Relaxed structures from a DFT study of interstitial Ca in Al4Ca (I4/mmm)

They can include metastable forms and reference structures, such as a clean host or a free molecule. Learned potentials proposed many of the starting structures, and made any amorphous part.

A periodic cell (Al100Ca26), relaxed in r2SCAN:
126
Lattice="0 0 -11.1918 10.8328 -10.8328 -5.5959 -10.8328 -10.8328 5.5959" pbc="T T T"
Al 8.669 -8.69 -15.527
Al 6.632 -12.999 -13.954
Al 8.679 -10.857 -14.011
Al 6.503 -8.675 -14.007
Al 6.513 -10.823 -12.475
Al 6.458 -6.538 -12.451
Ca 4.301 -17.301 -11.219
Ca 4.354 -12.999 -11.169
Ca 4.301 -8.698 -11.219
Ca 8.652 -8.683 -11.197
Ca 4.262 -4.368 -11.214
Ca -0.003 -17.375 -11.125
Ca -0.003 -8.623 -11.125
Ca -0.203 -12.999 -10.333
Al -2.125 -2.167 -9.959
Al 2.158 -15.16 -9.937
Al 2.158 -10.838 -9.937
Al 6.51 -10.821 -9.944
Al -2.164 -6.476 -9.931
Al 2.173 -6.497 -9.924
Al 6.483 -6.522 -9.922
Al 2.118 -2.167 -9.933
Al -2.238 -15.254 -9.777
Al -2.238 -10.745 -9.777
Al 6.579 -12.999 -8.468
Al -0.002 -19.547 -8.42
Al 2.197 -17.339 -8.405
Al 4.343 -15.201 -8.432
Al 2.26 -12.999 -8.376
Al 4.343 -10.798 -8.432
Al 8.673 -10.842 -8.412
Al 2.197 -8.66 -8.405
Al 6.517 -8.674 -8.404
Al -4.33 -6.491 -8.411
Al -0.002 -6.451 -8.421
Al 4.334 -6.49 -8.395
Al -2.154 -4.309 -8.415
Al 2.152 -4.319 -8.397
Al -0.013 -2.166 -8.394
Al -2.176 -17.435 -8.32
Al 0.019 -15.298 -8.324
Al -4.437 -15.178 -8.331
Al -2.369 -12.999 -8.286
Al -4.437 -10.82 -8.33
Al 0.018 -10.701 -8.324
Al -2.176 -8.563 -8.32
Al 4.442 -12.999 -6.96
Al 0.036 -17.432 -6.867
Al -0.016 -12.999 -6.929
Al 8.674 -8.677 -6.877
Al -4.375 -8.627 -6.855
Al 0.036 -8.566 -6.867
Al 4.353 -8.65 -6.876
Al -4.319 -4.343 -6.88
Al -0.005 -4.32 -6.87
Al 4.312 -4.349 -6.851
Al -0.005 -0.013 -6.87
Al -4.483 -12.999 -6.815
Ca -2.185 -15.25 -5.704
Ca 2.264 -15.192 -5.705
Ca 2.264 -10.806 -5.704
Ca 6.564 -10.781 -5.671
Ca -2.185 -10.749 -5.704
Ca -6.571 -10.798 -5.618
Ca -2.181 -6.482 -5.601
Ca 2.182 -6.485 -5.598
Ca -2.162 -2.166 -5.599
Ca 2.161 -2.167 -5.585
Ca 6.474 -6.546 -5.544
Al 4.686 -12.999 -4.469
Al 0.009 -17.425 -4.358
Al 0.3 -13 -4.388
Al 0.009 -8.573 -4.358
Al 4.326 -17.319 -4.331
Al -4.578 -12.999 -4.32
Al -8.66 -8.669 -4.328
Al 4.326 -8.68 -4.331
Al -4.35 -8.644 -4.327
Al 4.289 -4.353 -4.32
Al -4.323 -4.345 -4.348
Al -0.007 -4.327 -4.336
Al -0.007 -0.006 -4.336
Al 2.663 -12.999 -3.06
Ca -2.162 -12.999 -2.856
Al -0.005 -19.53 -2.789
Al -2.178 -17.354 -2.811
Al 2.15 -17.306 -2.804
Al -0.105 -15.343 -2.843
Al -4.336 -15.205 -2.761
Al 4.384 -15.139 -2.843
Al 4.384 -10.86 -2.843
Al -8.681 -10.847 -2.801
Al -4.336 -10.794 -2.761
Al -0.105 -10.656 -2.843
Al -6.499 -8.676 -2.799
Al 2.15 -8.693 -2.804
Al -2.178 -8.644 -2.811
Al -4.316 -6.492 -2.809
Al -0.005 -6.469 -2.789
Al 4.312 -6.52 -2.801
Al -2.16 -4.324 -2.816
Al 2.134 -4.34 -2.789
Al 0.003 -2.167 -2.82
Al -6.621 -12.999 -2.726
Al 0.523 -12.999 -1.798
Al 2.159 -19.473 -1.273
Al 2.134 -15.092 -1.332
Al 2.134 -10.907 -1.332
Al -6.521 -10.816 -1.255
Al -6.48 -6.516 -1.28
Al -2.159 -6.489 -1.281
Al 2.159 -6.526 -1.273
Al -2.14 -2.166 -1.296
Al 2.145 -2.166 -1.278
Al -2.183 -15.304 -1.133
Al -2.183 -10.695 -1.133
Ca -4.269 -4.385 -0.075
Ca 0.005 -21.654 -0.015
Ca -8.65 -8.681 -0.002
Ca 0.005 -4.344 -0.015
Ca -4.373 -12.999 0.097
Ca -4.358 -8.619 0.052
Al -6.544 -10.813 1.276
Al -6.565 -12.999 2.758
Al -8.699 -10.825 2.807
Al -6.521 -8.646 2.795

A periodic cell (Al100Ca26), relaxed in r2SCAN:
126
Lattice="0 0 -11.1918 10.8328 -10.8328 -5.5959 -10.8328 -10.8328 5.5959" pbc="T T T"
Al 8.692 -8.714 -15.514
Al 6.503 -13 -14.005
Al 8.673 -10.871 -13.989
Al 6.509 -8.76 -14.034
Al 6.501 -15.148 -12.475
Al 6.507 -10.859 -12.462
Al 6.427 -6.678 -12.454
Ca 4.272 -4.368 -11.299
Ca 4.305 -17.302 -11.205
Ca 4.332 -13.006 -11.199
Ca 4.269 -8.74 -11.238
Ca 8.688 -8.686 -11.162
Ca -0.004 -17.328 -11.12
Ca 0.119 -12.968 -11.023
Al 6.399 -6.72 -9.977
Al 1.979 -2.212 -9.97
Al 2.214 -15.192 -9.918
Al 6.514 -10.85 -9.927
Al -2.141 -10.833 -9.853
Al 2.21 -10.819 -9.924
Al -2.172 -6.492 -9.948
Al 2.156 -6.498 -9.929
Al -2.186 -2.185 -9.941
Al -2.066 -15.267 -9.575
Al 0.01 -19.507 -8.385
Al 2.174 -17.343 -8.385
Al 4.371 -15.173 -8.393
Al 2.26 -13.009 -8.438
Al 6.501 -13.004 -8.41
Al 0.055 -10.778 -8.394
Al 4.367 -10.836 -8.387
Al 8.66 -10.818 -8.378
Al 2.181 -8.652 -8.404
Al -2.144 -8.621 -8.396
Al -0.009 -6.483 -8.422
Al 4.289 -6.45 -8.362
Al -4.338 -6.439 -8.446
Al 2.241 -4.361 -8.352
Al -2.162 -4.331 -8.406
Al -0.072 -2.158 -8.368
Al -4.344 -10.649 -8.33
Al 6.512 -8.742 -8.348
Al -2.167 -17.499 -8.25
Al -4.358 -15.342 -8.234
Al 0.166 -15.165 -8.25
Al -1.991 -12.976 -8.234
Al -4.37 -12.963 -6.955
Al 4.359 -13.007 -6.866
Al 8.648 -13.001 -6.879
Al 0.177 -12.927 -6.857
Al 0.024 -8.622 -6.872
Al 4.336 -8.646 -6.868
Al -4.327 -8.534 -6.88
Al 0.031 -4.33 -6.889
Al 0.045 -17.377 -6.813
Ca -6.541 -10.792 -5.655
Ca -2.133 -10.772 -5.704
Ca -2.161 -15.172 -5.644
Ca 2.186 -15.188 -5.567
Ca 2.24 -10.77 -5.642
Ca 6.506 -10.832 -5.603
Ca 10.802 -10.805 -5.608
Ca 2.203 -6.474 -5.612
Ca -2.123 -6.444 -5.628
Ca -2.153 -2.165 -5.602
Ca 2.171 -2.175 -5.582
Ca 6.468 -6.618 -5.428
Al -4.377 -12.958 -4.407
Al 0.22 -12.9 -4.38
Al -4.289 -8.48 -4.374
Al -0.009 -4.329 -4.352
Al -0.01 -21.645 -4.327
Al -0.014 -17.32 -4.293
Al 4.311 -17.323 -4.327
Al 4.35 -13.014 -4.331
Al -8.639 -8.694 -4.297
Al -0.003 -8.657 -4.334
Al 4.319 -8.71 -4.328
Al 4.332 -4.359 -4.257
Al -4.316 -4.314 -4.346
Al -4.568 -15.324 -3.179
Al -2.01 -12.762 -3.18
Al -6.757 -13.089 -2.993
Al -4.243 -10.577 -2.994
Al -2.259 -17.319 -2.874
Al -0.012 -15.075 -2.875
Al -0.061 -2.162 -2.85
Al 0.001 -19.493 -2.786
Al 2.159 -17.333 -2.786
Al 4.318 -15.16 -2.782
Al 2.242 -13.012 -2.752
Al -8.632 -10.884 -2.79
Al 4.336 -10.867 -2.791
Al -0.05 -10.789 -2.766
Al -6.449 -8.701 -2.79
Al -2.14 -8.742 -2.756
Al 2.151 -8.681 -2.809
Al 4.278 -6.556 -2.798
Al -0.017 -6.492 -2.826
Al -4.342 -6.428 -2.772
Al 2.12 -4.356 -2.8
Al -2.169 -4.338 -2.81
Al -4.49 -12.843 -1.793
Al -2.155 -19.433 -1.266
Al 2.101 -15.177 -1.265
Al -6.386 -10.946 -1.309
Al -10.815 -10.823 -1.268
Al 2.146 -10.836 -1.272
Al -6.509 -6.518 -1.268
Al -2.17 -6.531 -1.293
Al 2.122 -6.524 -1.276
Al 2.033 -2.172 -1.284
Al 2.154 -19.486 -1.244
Al -6.277 -15.054 -1.227
Ca -2.495 -14.835 -1.169
Al -2.279 -11.056 -1.226
Ca -8.637 -8.696 -0.019
Ca -4.326 -8.671 0.013
Ca -0.027 -8.704 -0.016
Ca -0.056 -4.377 -0.032
Ca -4.335 -4.347 -0.006
Ca -4.322 -13.012 1.035
Al -6.52 -10.813 1.291
Al -8.697 -10.809 2.81
Al -6.523 -8.636 2.81
Al -6.685 -12.989 2.862

A periodic cell (Al100Ca26), relaxed in r2SCAN:
126
Lattice="0 0 -11.1918 10.8328 -10.8328 -5.5959 -10.8328 -10.8328 5.5959" pbc="T T T"
Al 8.627 -13.027 -15.538
Al 8.646 -8.662 -15.494
Al 6.487 -13.03 -13.983
Al 8.666 -10.888 -14.009
Al 6.458 -8.844 -13.95
Al 6.49 -6.508 -12.616
Al 6.431 -15.179 -12.456
Al 6.523 -10.921 -12.415
Al 2.242 -10.755 -12.321
Ca 8.72 -8.769 -11.467
Ca 4.231 -4.277 -11.466
Ca 4.295 -17.305 -11.213
Ca 4.385 -8.613 -11.17
Ca 0.025 -17.321 -11.147
Ca 4.333 -12.988 -11.127
Ca 0.009 -8.664 -11.128
Ca 0.329 -12.667 -10.53
Al 2.17 -19.49 -9.986
Al -2.045 -15.046 -10.039
Al 2.081 -2.152 -9.997
Al 6.494 -15.163 -9.91
Al 2.191 -15.107 -9.919
Al -2.11 -10.806 -9.918
Al 6.556 -10.789 -9.887
Al -2.165 -6.503 -9.91
Al 2.21 -6.442 -9.887
Al 2.319 -10.679 -9.736
Al 0.024 -19.556 -8.479
Al 2.254 -17.312 -8.473
Al -2.072 -17.232 -8.454
Al -4.232 -15.07 -8.456
Al -4.314 -10.743 -8.472
Al 4.346 -15.178 -8.363
Al 6.5 -12.984 -8.392
Al 8.716 -10.789 -8.38
Al -2.18 -8.651 -8.363
Al 6.489 -8.582 -8.414
Al -4.339 -6.503 -8.392
Al 0.014 -6.497 -8.393
Al 4.417 -6.509 -8.414
Al -2.203 -4.339 -8.378
Al 2.209 -4.283 -8.38
Al -0.037 -2.212 -8.437
Al 0.038 -15.139 -8.347
Al -2.141 -12.961 -8.348
Al 2.281 -12.975 -8.272
Al 4.461 -10.814 -8.268
Al 0.023 -10.715 -8.271
Al 2.183 -8.537 -8.269
Al 0.093 -17.39 -6.989
Al -4.39 -12.906 -6.99
Al 8.65 -13.004 -6.882
Al -0.006 -4.348 -6.882
Al 0.042 -0.06 -6.94
Al 0.025 -12.972 -6.794
Al 4.396 -13.03 -6.797
Al -4.35 -8.654 -6.845
Al -0.032 -8.601 -6.797
Al 4.365 -8.633 -6.782
Ca -6.637 -10.721 -5.773
Ca -2.191 -15.188 -5.723
Ca 2.136 -15.159 -5.559
Ca -2.16 -10.861 -5.559
Ca 2.135 -10.863 -5.555
Ca 6.508 -10.835 -5.575
Ca 10.787 -10.804 -5.632
Ca -2.206 -6.497 -5.566
Ca 2.163 -6.49 -5.574
Ca -2.17 -2.208 -5.596
Ca 2.195 -2.212 -5.633
Ca 6.282 -6.716 -4.869
Al 0.326 -17.657 -4.535
Al -4.653 -12.675 -4.536
Al -4.264 -17.262 -4.431
Al 0.014 -0.086 -4.401
Al 4.294 -17.313 -4.286
Al 4.31 -13.051 -4.272
Al -4.315 -8.702 -4.287
Al -0.052 -8.689 -4.272
Al -0.028 -4.372 -4.347
Al 4.337 -4.352 -4.302
Al -0.149 -13.15 -4.186
Al 4.223 -8.775 -4.234
Al -1.907 -17.805 -3.374
Al -4.804 -14.905 -3.371
Al -0.249 -15.629 -3.057
Al -2.626 -13.244 -3.053
Al -0.009 -19.662 -2.852
Al -6.661 -13.008 -2.854
Al -8.637 -10.837 -2.876
Al 2.148 -12.846 -2.773
Al 0.15 -10.852 -2.772
Al -6.511 -8.66 -2.833
Al -4.339 -6.504 -2.795
Al -0.032 -6.512 -2.791
Al 4.154 -6.54 -2.758
Al -2.174 -4.367 -2.782
Al 2.111 -4.331 -2.818
Al -0.046 -2.204 -2.841
Al 2.149 -17.175 -2.697
Al 4.171 -15.16 -2.679
Al 4.34 -10.908 -2.721
Al -4.179 -10.849 -2.7
Al -2.163 -8.822 -2.681
Al 2.09 -8.658 -2.72
Ca -3.192 -16.193 -1.498
Al -2.207 -19.376 -1.27
Al 2.131 -19.437 -1.339
Al -6.377 -15.205 -1.27
Al 1.742 -14.919 -1.269
Al -1.927 -11.245 -1.269
Al -6.439 -10.869 -1.339
Al -2.181 -6.564 -1.264
Al 2.106 -2.123 -1.344
Al -1.126 -14.131 -1.167
Al -6.49 -6.515 -1.249
Al 2.077 -6.474 -1.224
Ca -8.554 -8.805 -0.178
Ca -4.319 -12.974 0.044
Ca -4.308 -8.702 -0.023
Ca -4.332 -4.371 0.029
Ca -0.042 -4.335 -0.001
Al -6.49 -10.83 1.205
Al -6.557 -12.975 2.712
Al -8.67 -10.803 2.719
Al -6.495 -8.677 2.762

A periodic cell (Al100Ca26), relaxed in r2SCAN:
126
Lattice="0 0 -11.1918 10.8328 -10.8328 -5.5959 -10.8328 -10.8328 5.5959" pbc="T T T"
Ca 10.815 -10.827 -16.753
Al 6.468 -8.714 -14.062
Al 6.53 -13.037 -14.02
Al 8.656 -10.881 -13.997
Al 6.397 -6.548 -12.573
Al 6.448 -10.884 -12.523
Ca 8.602 -8.76 -11.453
Ca 4.214 -8.794 -11.356
Ca 4.327 -17.315 -11.157
Ca 4.297 -13.036 -11.215
Ca -0.017 -12.966 -11.133
Ca -0.011 -4.365 -11.15
Ca 0.207 -17.539 -10.444
Al 6.169 -6.811 -10.119
Al 6.48 -10.909 -9.984
Al 2.152 -10.821 -9.974
Al -2.155 -19.488 -9.885
Al 2.157 -15.177 -9.884
Al -2.232 -10.801 -9.906
Al 10.769 -10.783 -9.874
Al -2.176 -6.498 -9.897
Al 2.196 -6.473 -9.87
Al -2.134 -2.187 -9.93
Al 2.181 -2.211 -9.855
Al 2.212 -12.966 -8.466
Al 4.331 -10.796 -8.459
Al -0.027 -10.739 -8.461
Al -2.272 -17.225 -8.441
Al 4.383 -15.158 -8.4
Al -0.105 -15.06 -8.438
Al 6.535 -13.028 -8.424
Al 8.609 -10.782 -8.367
Al 6.5 -8.819 -8.437
Al 2.151 -8.669 -8.415
Al -2.165 -8.646 -8.351
Al -4.355 -6.491 -8.379
Al -0.003 -6.498 -8.378
Al -2.141 -4.332 -8.365
Al 0.005 -2.191 -8.373
Al 0.033 -19.67 -8.34
Al 2.337 -17.365 -8.34
Al -4.378 -15.132 -8.335
Al -2.202 -12.953 -8.332
Al -4.365 -10.71 -8.258
Al 4.343 -6.336 -8.282
Al 2.315 -4.322 -8.263
Al 0 -17.334 -7.007
Al 0.047 -12.898 -6.973
Al 4.382 -12.95 -6.926
Al 4.36 -8.597 -6.922
Al -4.337 -4.34 -6.869
Al -4.37 -12.966 -6.78
Al -4.312 -8.595 -6.784
Al 0.005 -8.65 -6.832
Al 0.057 -4.34 -6.846
Al -0.035 -0.082 -6.806
Ca 2.261 -15.104 -5.857
Ca 2.298 -10.712 -5.761
Ca -2.153 -15.182 -5.71
Ca 2.105 -19.439 -5.562
Ca 6.536 -10.797 -5.62
Ca -2.136 -6.491 -5.553
Ca 2.194 -6.467 -5.606
Ca -2.172 -2.201 -5.583
Ca -6.48 -15.151 -5.546
Ca -6.479 -10.855 -5.542
Ca -2.183 -10.856 -5.545
Ca 6.468 -6.478 -5.537
Al 0.317 -12.663 -4.52
Al -0.076 -17.254 -4.418
Al 4.413 -12.978 -4.388
Al 4.323 -8.649 -4.378
Al 4.283 -17.269 -4.277
Al -4.288 -8.68 -4.259
Al -0.028 -8.7 -4.273
Al -4.312 -4.364 -4.334
Al -0.003 -4.325 -4.301
Al -4.19 -13.141 -4.172
Al -8.565 -8.767 -4.22
Al -2.434 -17.795 -3.358
Al 0.465 -14.896 -3.36
Al -4.093 -15.617 -3.039
Al -1.711 -13.243 -3.042
Al 4.295 -10.829 -2.864
Al 4.235 -6.473 -2.864
Al -0.001 -19.408 -2.808
Al 2.076 -17.333 -2.806
Al 4.281 -15.108 -2.771
Al 2.323 -13 -2.839
Al -6.49 -12.841 -2.758
Al -4.496 -10.841 -2.759
Al 2.17 -8.652 -2.821
Al -4.312 -6.504 -2.778
Al -0.005 -6.499 -2.783
Al -2.168 -4.362 -2.769
Al 2.145 -4.337 -2.753
Al -0.011 -2.145 -2.784
Al -8.684 -10.901 -2.708
Al -0.169 -10.843 -2.681
Al -2.181 -8.822 -2.665
Al -6.431 -8.65 -2.708
Ca -1.143 -16.186 -1.484
Al -2.137 -19.369 -1.257
Al 2.036 -15.197 -1.256
Al -6.094 -14.917 -1.256
Al -2.424 -11.254 -1.255
Al 2.096 -10.859 -1.327
Al -2.163 -6.562 -1.251
Al -2.162 -2.165 -1.274
Al 2.121 -19.456 -1.172
Al -6.42 -6.468 -1.209
Al 2.145 -6.508 -1.236
Al 2.091 -2.189 -1.188
Al -3.207 -14.122 -1.149
Al -6.587 -10.748 -1.116
Ca -0.034 -8.696 -0.008
Ca -4.3 -4.329 0.013
Ca -8.675 -12.982 0.078
Ca -4.353 -8.659 0.08
Ca -4.674 -12.662 0.674
Al -2.289 -15.039 1.168
Al -6.533 -15.101 1.288
Al -6.661 -10.672 1.468
Al -6.627 -12.967 2.933
Al -8.803 -10.806 2.937
Al -6.529 -8.53 2.937

A periodic cell (Al100Ca26), relaxed in r2SCAN:
126
Lattice="0 0 -11.1918 10.8328 -10.8328 -5.5959 -10.8328 -10.8328 5.5959" pbc="T T T"
Al 6.5 -13.083 -14.051
Al 8.669 -10.906 -13.989
Al 6.436 -8.849 -13.929
Al 6.454 -6.52 -12.557
Al 6.463 -10.994 -12.495
Ca 8.623 -8.828 -11.492
Ca 4.274 -8.7 -11.269
Ca 4.333 -17.321 -11.173
Ca -0.009 -13.002 -11.151
Ca 4.29 -13.045 -11.187
Ca 0.195 -17.434 -10.869
Al 6.517 -11.048 -9.985
Al 1.97 -6.441 -9.982
Al 6.324 -6.444 -10.013
Al -2.162 -2.182 -9.959
Al 2.185 -15.142 -9.859
Al -2.169 -10.802 -9.935
Al 2.186 -10.784 -9.902
Al -2.193 -6.479 -9.94
Al -2.137 -19.471 -9.774
Al -2.098 -15.081 -9.802
Al 6.565 -8.95 -8.63
Al 4.033 -6.405 -8.546
Al 4.371 -15.164 -8.377
Al 6.492 -13.074 -8.361
Al 2.179 -12.959 -8.393
Al -4.328 -10.779 -8.428
Al -0.01 -10.816 -8.42
Al 4.369 -10.802 -8.393
Al 8.678 -10.717 -8.362
Al -2.163 -8.635 -8.406
Al 2.215 -8.597 -8.395
Al -4.334 -6.506 -8.404
Al -0.075 -6.492 -8.373
Al -2.168 -4.334 -8.406
Al 2.192 -4.293 -8.366
Al -0.003 -2.186 -8.421
Al 0.088 -19.511 -8.324
Al 2.204 -17.324 -8.347
Al 0.054 -15.17 -8.269
Al -4.3 -14.994 -8.271
Al -2.162 -12.907 -8.321
Al -2.002 -17.241 -8.233
Al 6.35 -6.659 -7.417
Al 4.327 -12.98 -6.867
Al 8.671 -12.964 -6.902
Al 0.033 -12.943 -6.862
Al -4.325 -8.651 -6.869
Al 0.025 -8.667 -6.888
Al 4.471 -8.548 -6.91
Al -4.333 -4.359 -6.874
Al 0.011 -4.328 -6.877
Al 0.018 -0.048 -6.866
Al -4.357 -12.862 -6.839
Al 0.096 -17.357 -6.736
Ca -6.549 -15.101 -5.684
Ca 2.221 -10.759 -5.671
Ca 6.498 -15.152 -5.601
Ca 2.187 -15.117 -5.609
Ca -6.528 -10.774 -5.616
Ca -2.154 -10.78 -5.601
Ca 6.512 -10.832 -5.586
Ca -2.156 -6.49 -5.607
Ca 2.159 -6.47 -5.575
Ca -2.13 -2.214 -5.618
Ca -2.171 -15.118 -5.529
Al -4.367 -12.774 -4.351
Al 0.026 -12.796 -4.366
Al -0.011 -8.628 -4.351
Al -0.014 -21.639 -4.322
Al 4.334 -17.297 -4.308
Al -8.665 -12.98 -4.329
Al 4.318 -12.993 -4.335
Al -8.589 -8.682 -4.272
Al 4.3 -8.657 -4.32
Al -4.313 -8.624 -4.333
Al -4.32 -4.35 -4.339
Al -0.01 -4.304 -4.343
Al 0.039 -17.221 -4.186
Al -2.246 -18.053 -3.395
Al -4.515 -14.952 -3.043
Al 0.205 -14.911 -2.938
Al 4.313 -15.148 -2.769
Al -2.168 -13.069 -2.827
Al -6.525 -13.032 -2.771
Al 2.189 -12.998 -2.792
Al -8.649 -10.844 -2.773
Al 4.289 -10.84 -2.81
Al -4.338 -10.731 -2.755
Al 0.004 -10.738 -2.773
Al -6.44 -8.668 -2.754
Al -2.164 -8.681 -2.79
Al 2.127 -8.694 -2.799
Al -4.343 -6.488 -2.802
Al -0.066 -6.472 -2.849
Al -2.172 -4.336 -2.805
Al 2.125 -4.309 -2.796
Al 0 -2.141 -2.821
Al -0.029 -19.511 -2.719
Al 2.221 -17.331 -2.729
Al 4.154 -6.487 -2.746
Ca -2.138 -15.838 -1.471
Al -2.166 -10.9 -1.282
Al -2.191 -6.509 -1.281
Al 2.036 -6.506 -1.293
Al 2.139 -2.14 -1.272
Al -2.294 -19.303 -1.158
Al -6.379 -15.253 -1.229
Al 2.126 -15.177 -1.213
Al -6.498 -10.857 -1.249
Al 2.154 -10.855 -1.249
Al -6.483 -6.496 -1.247
Ca -0.03 -21.622 0.007
Ca -8.646 -13.002 0.003
Ca -4.306 -12.998 0.045
Ca -8.646 -8.671 0.048
Ca -4.335 -8.666 0.01
Ca -0.04 -8.692 -0.004
Ca -0.051 -4.285 -0.042
Ca -4.319 -17.3 0.994
Al -6.497 -15.112 1.347
Al -6.509 -10.791 1.279
Al -6.517 -12.929 2.818
Al -8.683 -10.813 2.798
Al -6.504 -8.629 2.814
Al -8.665 -8.677 4.368

A periodic cell (Al100Ca26), relaxed in r2SCAN:
126
Lattice="0 0 -11.1918 10.8328 -10.8328 -5.5959 -10.8328 -10.8328 5.5959" pbc="T T T"
Al 8.639 -13.02 -15.537
Al 8.664 -8.698 -15.531
Al 6.499 -12.995 -14
Al 8.671 -10.864 -14.003
Al 6.504 -8.722 -14.026
Al 6.502 -15.141 -12.47
Al 6.509 -10.849 -12.466
Al 6.476 -6.638 -12.437
Ca 4.283 -4.401 -11.281
Ca -0.009 -17.329 -11.154
Ca 4.291 -17.288 -11.188
Ca 4.334 -13.012 -11.174
Ca 4.303 -8.727 -11.215
Ca 8.679 -8.719 -11.199
Ca 0.193 -12.901 -10.872
Al -2.164 -6.485 -9.96
Al 1.97 -2.226 -9.982
Al 2.185 -15.191 -9.859
Al 6.513 -15.149 -9.936
Al 6.519 -10.874 -9.931
Al 2.243 -10.819 -9.87
Al 6.463 -6.727 -9.95
Al 2.166 -6.52 -9.927
Al -2.099 -15.25 -9.804
Al -2.138 -10.86 -9.774
Al -4.333 -6.417 -8.455
Al -0.01 -19.515 -8.42
Al 2.179 -17.373 -8.393
Al 4.371 -15.169 -8.378
Al 6.491 -13.01 -8.398
Al 4.392 -10.833 -8.351
Al 8.668 -10.82 -8.387
Al 6.495 -8.769 -8.352
Al 2.184 -8.657 -8.371
Al -2.164 -8.593 -8.393
Al -0.005 -6.482 -8.422
Al 4.306 -6.47 -8.368
Al 2.191 -4.375 -8.368
Al -2.167 -4.333 -8.407
Al -0.076 -2.176 -8.374
Al -2.161 -17.424 -8.323
Al -4.3 -15.339 -8.273
Al 0.053 -15.163 -8.27
Al 2.204 -13.009 -8.347
Al 0.088 -10.823 -8.325
Al -4.398 -10.651 -8.332
Al -2.003 -13.091 -8.234
Al -4.379 -12.98 -6.962
Al 0.033 -17.389 -6.862
Al 8.643 -12.992 -6.878
Al 0.019 -8.62 -6.867
Al -4.368 -8.506 -6.899
Al 0.012 -4.34 -6.878
Al 4.351 -13.004 -6.844
Al 4.334 -8.645 -6.846
Al 0.095 -12.978 -6.736
Ca -2.208 -10.672 -5.898
Ca -6.559 -10.8 -5.673
Ca 2.188 -15.214 -5.609
Ca 6.499 -10.834 -5.588
Ca 10.793 -10.808 -5.601
Ca -2.13 -6.453 -5.618
Ca 2.186 -6.498 -5.594
Ca -2.156 -2.177 -5.608
Ca 2.158 -2.196 -5.575
Ca -2.174 -15.215 -5.529
Ca 2.185 -10.83 -5.548
Al 0.027 -17.535 -4.365
Al -4.51 -13.058 -4.418
Al -4.317 -8.452 -4.39
Al -0.012 -0.039 -4.352
Al 4.318 -17.339 -4.336
Al 4.335 -13.035 -4.31
Al -8.647 -8.715 -4.307
Al -0.016 -8.694 -4.322
Al 4.322 -8.709 -4.318
Al -0.011 -4.363 -4.343
Al 4.335 -4.387 -4.251
Al 0.038 -13.111 -4.187
Al -2.248 -12.278 -3.396
Al -4.517 -15.383 -3.044
Al -6.8 -13.095 -2.951
Al -4.271 -10.551 -3.036
Al 0.209 -15.419 -2.937
Al -0.065 -2.194 -2.85
Al 0.004 -19.594 -2.774
Al -2.169 -17.267 -2.829
Al 2.19 -17.334 -2.793
Al 4.316 -15.183 -2.77
Al -8.617 -10.902 -2.8
Al 4.33 -10.871 -2.782
Al -2.157 -8.784 -2.767
Al -6.463 -8.698 -2.798
Al 2.149 -8.689 -2.799
Al 4.316 -6.571 -2.78
Al 0 -6.525 -2.822
Al -4.34 -6.425 -2.765
Al 2.125 -4.359 -2.797
Al -2.172 -4.332 -2.806
Al 2.222 -13.004 -2.731
Al -0.031 -10.822 -2.719
Al -4.484 -12.841 -1.822
Ca -2.138 -14.496 -1.476
Al 2.154 -19.478 -1.25
Al -2.166 -19.434 -1.282
Al -6.361 -10.952 -1.314
Al -10.806 -10.832 -1.293
Al -6.505 -6.519 -1.272
Al -2.161 -6.537 -1.307
Al 2.14 -6.528 -1.273
Al 2.037 -2.163 -1.294
Al 2.13 -15.157 -1.213
Al -6.38 -15.08 -1.23
Al -2.297 -11.03 -1.158
Al 2.167 -10.826 -1.229
Ca -8.613 -8.74 -0.076
Ca -4.306 -17.336 0.044
Ca -4.322 -8.668 0.01
Ca -0.03 -8.712 0.005
Ca -0.05 -4.383 -0.043
Ca -4.335 -4.347 -0.007
Ca -4.319 -13.031 0.993
Al -6.534 -10.842 1.276
Al -6.678 -13.012 2.849
Al -8.707 -10.806 2.797
Al -6.543 -8.658 2.785
